Relaxed crystal structures

Y2Be2FeSi2O10 (P21/c), relaxed in r2SCAN:
{"group": "P2_1/c", "cell": {"a": 4.747, "b": 7.503, "c": 9.924, "beta": 90.68}, "sites": [["Y", "4e", 0.0009, 0.1078, 0.6713], ["Be", "4e", 0.4647, 0.5862, 0.335], ["Fe", "2a", 0, 0, 0], ["Si", "4e", 0.4813, 0.2199, 0.4222], ["O", "4e", 0.2005, 0.0864, 0.1658], ["O", "4e", 0.239, 0.0847, 0.4703], ["O", "4e", 0.3083, 0.6515, 0.1954], ["O", "4e", 0.3147, 0.1075, 0.8577], ["O", "4e", 0.3245, 0.7131, 0.4504]]}

Y2MgBe2Si2O10 (P21/c), relaxed in r2SCAN:
{"group": "P2_1/c", "cell": {"a": 4.7, "b": 7.459, "c": 9.946, "beta": 89.6}, "sites": [["Y", "4e", -0.0022, 0.107, 0.6727], ["Be", "4e", 0.4605, 0.5873, 0.3376], ["Mg", "2a", 0, 0, 0], ["Si", "4e", 0.483, 0.2218, 0.4213], ["O", "4e", 0.2062, 0.0881, 0.1664], ["O", "4e", 0.2438, 0.0828, 0.4724], ["O", "4e", 0.3055, 0.6571, 0.1998], ["O", "4e", 0.3011, 0.1073, 0.8624], ["O", "4e", 0.3105, 0.7086, 0.4573]]}
